Relaxed surfaces of Cu2MgIn2S5 (C222)

Miller indices refer to the conventional cell with roughly a = 5.6 Å, b = 27.9 Å, c = 5.6 Å. A slab's termination, or an adsorbate's site, needn't be the most stable one. Unless it was free, the lattice is the bulk crystal's, which may come from another functional.

A (101) slab (24 Cu, 24 In, 12 Mg and 60 S atoms), relaxed in r2SCAN:
120
Lattice="7.8582 0 0 0 27.8487 0 0 0 24.3885" pbc="T T F"
S 2.024 1.501 7.059
S 6.113 6.881 7.076
S 2.013 12.381 7.085
S 5.713 12.426 7.09
S 5.643 18.292 7.075
S 5.925 1.355 7.241
S 1.904 6.816 7.183
S 1.949 18.193 7.188
S 1.75 23.76 7.176
S 5.964 23.696 7.289
Mg 0.152 0.295 7.686
Mg 3.864 0.255 7.712
In 7.781 11.366 7.696
In 4.086 5.862 7.778
Cu 3.871 11.368 7.767
Cu 3.868 17.207 7.78
In 7.636 17.215 7.787
Cu 0.006 5.794 7.851
Cu 0.002 22.647 7.923
In 3.777 22.749 7.878
Cu 5.824 8.039 9.013
Mg 1.957 13.874 9.006
Mg 5.775 13.874 9.035
Cu 2.008 2.508 9.089
S 4.015 9.555 9.103
S 3.865 15.372 9.096
Cu 5.902 19.353 9.07
S 0.188 4.037 9.226
In 1.89 8.249 9.193
S 7.721 20.846 9.244
Cu 2.021 24.836 9.173
In 5.932 2.744 9.279
S 7.637 9.539 9.323
S 7.792 15.258 9.261
In 1.999 19.546 9.259
In 6.006 25.064 9.345
S 3.814 4.033 9.401
S 4.092 20.86 9.421
S 3.861 26.331 9.363
S 0.217 26.394 9.358
S 5.791 6.858 11.049
S 1.84 12.433 11.031
S 5.964 18.069 11.043
S 2.022 1.369 11.149
In 3.893 11.029 11.113
Cu 7.809 11.072 11.056
S 5.931 12.45 11.059
Cu 7.829 16.669 11.131
In 0.016 5.49 11.247
Cu 3.917 5.487 11.205
In 3.879 16.707 11.2
S 2.085 23.611 11.175
S 2.071 6.9 11.302
S 1.814 18.085 11.286
In 0.004 22.233 11.32
Cu 3.979 22.261 11.271
S 5.929 1.37 11.374
S 5.822 23.665 11.415
Mg 0.051 27.798 11.36
Mg 3.973 27.757 11.364
S 0.079 9.741 12.973
Mg 1.928 13.833 13.025
Mg 5.849 13.874 13.028
S 7.829 15.294 13.014
S 4.087 4.161 13.102
Cu 1.921 8.336 13.117
In 5.896 8.308 13.069
In 5.884 19.414 13.142
S 3.83 20.824 13.086
In 2.022 2.782 13.188
S 3.816 9.686 13.214
S 3.879 15.294 13.239
Cu 1.984 19.411 13.184
Cu 5.93 2.745 13.258
S 7.794 4.145 13.345
S 0.109 20.782 13.339
In 2.007 24.953 13.275
Cu 5.949 24.996 13.332
S 7.828 26.375 13.33
S 4.061 26.357 13.357
S 1.808 6.936 14.967
In 7.753 11.139 15.044
S 2.04 12.407 15.026
S 5.683 12.469 15.03
S 2.086 17.957 14.987
S 5.967 1.333 15.128
In 3.902 5.622 15.13
S 6.038 6.922 15.145
In 7.826 16.668 15.109
S 6.122 23.463 15.065
Cu 3.879 10.911 15.216
S 5.712 17.962 15.162
In 4.01 22.173 15.195
S 2.036 1.448 15.292
Cu 7.857 5.429 15.319
Cu 3.892 16.432 15.299
S 1.885 23.479 15.285
Cu 0.076 21.963 15.376
Mg 0.126 27.799 15.353
Mg 3.944 27.798 15.383
Cu 5.899 8.722 16.465
In 2.123 8.825 16.51
Cu 5.895 19.719 16.537
Cu 2.033 3.283 16.608
In 6.122 3.291 16.601
In 1.815 19.787 16.61
Cu 2.029 25.292 16.621
Mg 2.036 14.179 16.676
Mg 5.748 14.22 16.703
In 5.978 25.291 16.692
S 7.795 9.772 17.099
S 7.833 15.279 17.148
S 3.951 4.269 17.2
S 4.15 9.835 17.212
S 3.996 20.74 17.205
S 0.257 4.367 17.313
S 3.876 15.425 17.33
S 7.646 20.805 17.313
S 3.888 26.305 17.303
S 0.187 26.35 17.299

A (150) slab (12 Cu, 12 In, 6 Mg and 30 S atoms), relaxed in r2SCAN with the first 20 atoms held:
60
Lattice="5.5661 0 0 0 19.6519 0 0 0 24.3861" pbc="T T F"
S 1.388 13.847 11.1
Mg 0 0 11.229
S 1.327 2.046 11.22
Cu 0 3.95 11.248
In 0 7.871 11.239
S 1.547 9.826 11.229
In 0 11.781 11.219
Cu 0 15.702 11.209
S 1.327 17.606 11.237
S 1.388 5.804 11.357
S 4.179 4.067 13.102
S 4.239 15.738 13.113
In 2.783 2.01 13.231
Cu 2.783 5.911 13.201
S 4.02 7.869 13.194
Cu 2.783 9.827 13.187
In 2.783 13.727 13.157
Mg 2.783 17.695 13.194
S 4.239 0 13.275
S 4.179 11.671 13.286
S 1.438 1.904 7.149
S 1.553 9.596 7.128
S 1.561 13.67 7.149
S 1.386 5.952 7.185
S 1.4 17.721 7.186
Mg 0.266 3.888 7.619
In 0.411 11.556 7.736
Cu 0.483 0.03 7.773
Cu 0.395 7.842 7.856
In 0.37 15.641 7.889
Cu 2.605 9.788 9.137
S 4.276 0.065 9.174
Mg 2.713 2.003 9.156
In 2.729 5.951 9.219
S 4.16 8.022 9.193
S 4.027 11.765 9.242
Cu 2.701 13.694 9.164
In 2.808 17.785 9.236
S 4.19 3.942 9.376
S 4.056 15.577 9.414
S 1.279 9.938 14.986
S 1.532 5.824 15.116
In 0.018 7.728 15.147
S 1.3 13.645 15.166
Mg 0.045 15.752 15.187
S 1.325 17.819 15.153
Cu 5.396 0.06 15.337
S 1.378 1.847 15.275
In 5.47 3.88 15.284
Cu 5.405 11.766 15.263
In 3.17 9.888 16.525
Cu 3.183 2.068 16.625
Cu 3.21 5.865 16.595
In 3.232 17.963 16.709
Mg 3.077 13.765 16.773
S 4.17 7.785 17.2
S 4.261 15.775 17.22
S 4.318 0.295 17.335
S 4.121 3.979 17.283
S 4.343 11.841 17.305

A (111) slab (12 Cu, 12 In, 6 Mg and 30 S atoms), relaxed in r2SCAN with the first 20 atoms held:
60
Lattice="7.8582 0 0 1.9578 14.0623 0 0 0 25.5399" pbc="T T F"
Cu 1.971 7.988 11.061
In 5.9 7.984 11.061
S 7.972 9.367 11.142
S 3.829 9.335 11.365
Mg 1.971 13.513 11.841
Mg 5.9 13.513 11.841
S 5.906 0.893 11.953
S 1.979 0.868 12.132
In 3.943 4.98 12.621
Cu 7.872 4.977 12.62
S 1.868 6.36 12.705
S 6.017 6.33 12.922
In 7.872 10.43 13.39
Cu 3.943 10.454 13.393
S 2.068 11.809 13.585
S 5.817 11.809 13.583
Cu 1.985 1.962 14.179
In 5.914 1.986 14.182
S 7.991 3.354 14.267
S 3.837 3.324 14.479
S 7.645 10.061 7.203
S 3.957 9.968 7.318
In 1.785 8.924 7.816
Cu 5.881 8.873 7.789
S 5.941 1.672 7.974
S 1.974 1.502 8.067
Mg 7.786 0.314 8.354
Mg 4.053 0.379 8.363
In 7.756 5.261 8.465
S 5.755 6.898 8.8
S 1.948 6.816 9.05
Cu 3.889 5.807 9.321
Cu 7.89 10.862 9.333
In 4.004 11.058 9.538
S 1.87 12.347 9.678
S 6.075 12.396 9.672
Cu 5.985 2.37 10.155
In 1.932 2.57 10.307
S 4.071 3.852 10.393
S 7.709 3.869 10.616
S 4.046 8.727 14.937
In 1.964 7.344 15.015
Cu 5.908 7.305 15.022
S 7.737 8.72 15.188
S 2.004 0.255 15.782
Mg 1.963 12.902 15.823
Mg 5.954 12.903 15.814
S 5.929 0.288 15.987
In 7.721 4.577 16.543
Cu 3.964 4.399 16.642
S 5.7 5.877 16.701
S 2.057 5.733 16.824
Cu 7.872 10.306 16.774
In 3.965 10.237 16.86
Cu 5.92 1.894 17.564
In 2.116 1.959 17.558
S 1.883 11.204 17.566
S 6.022 11.24 17.582
S 7.816 2.794 18.304
S 4.143 2.893 18.361

A (041) slab (12 Cu, 12 In, 6 Mg and 30 S atoms), relaxed in r2SCAN with the first 22 atoms held:
60
Lattice="5.547 0 0 -2.7735 17.8274 0 0 0 27.2798" pbc="T T F"
S 1.387 6.404 11.415
Cu 0 8.255 11.518
S 1.231 10.202 11.748
Cu 0 12.155 11.963
S 1.324 14.053 12.145
Mg 0 16.089 12.38
S 4.097 0.299 12.616
Cu 2.774 2.197 12.798
S 4.005 4.15 13.013
Cu 2.774 6.096 13.243
S 4.16 7.948 13.346
In 2.774 9.99 13.694
S -1.231 11.935 13.915
In 2.774 13.874 14.152
S -1.324 15.871 14.419
Mg 0 0 14.554
S 1.45 1.956 14.689
In 0 3.954 14.956
S 1.542 5.892 15.193
In 0 7.837 15.415
S 1.387 9.879 15.762
Cu 0 11.731 15.865
S 1.372 6.774 7.144
S 1.333 10.547 7.709
Cu -0.055 5.458 7.984
Cu 0.389 8.541 8.107
S 1.359 14.588 8.128
Mg 0.233 12.562 8.359
S 4.048 0.624 8.507
Cu 0.434 16.421 8.929
S 3.982 4.413 9.075
In 2.645 6.578 9.207
Cu 3.049 2.337 9.402
S -1.279 8.437 9.621
In 2.726 10.396 9.687
S -1.398 12.383 10.134
Mg 2.716 14.387 10.054
In 5.456 0.429 10.449
S -1.333 16.301 10.38
S 1.444 2.386 10.925
In -0.005 4.393 11.023
S 1.253 13.678 16.144
Cu -0.124 15.575 16.371
S 1.307 17.484 16.518
Mg 2.844 1.78 16.695
S 4.104 3.837 17.021
Cu 2.567 5.7 17.27
S 4.034 7.586 17.434
S -1.474 11.378 17.641
Cu 2.67 9.496 17.669
In -2.317 17.346 17.987
In 2.783 13.529 18.109
S -1.104 15.338 18.455
Mg 0.358 3.56 18.555
In 0.566 7.339 18.736
S 1.569 1.51 18.804
In 0.361 11.31 19.215
S 1.689 5.321 19.398
S 1.614 9.291 19.747
S 1.451 13.212 20.131
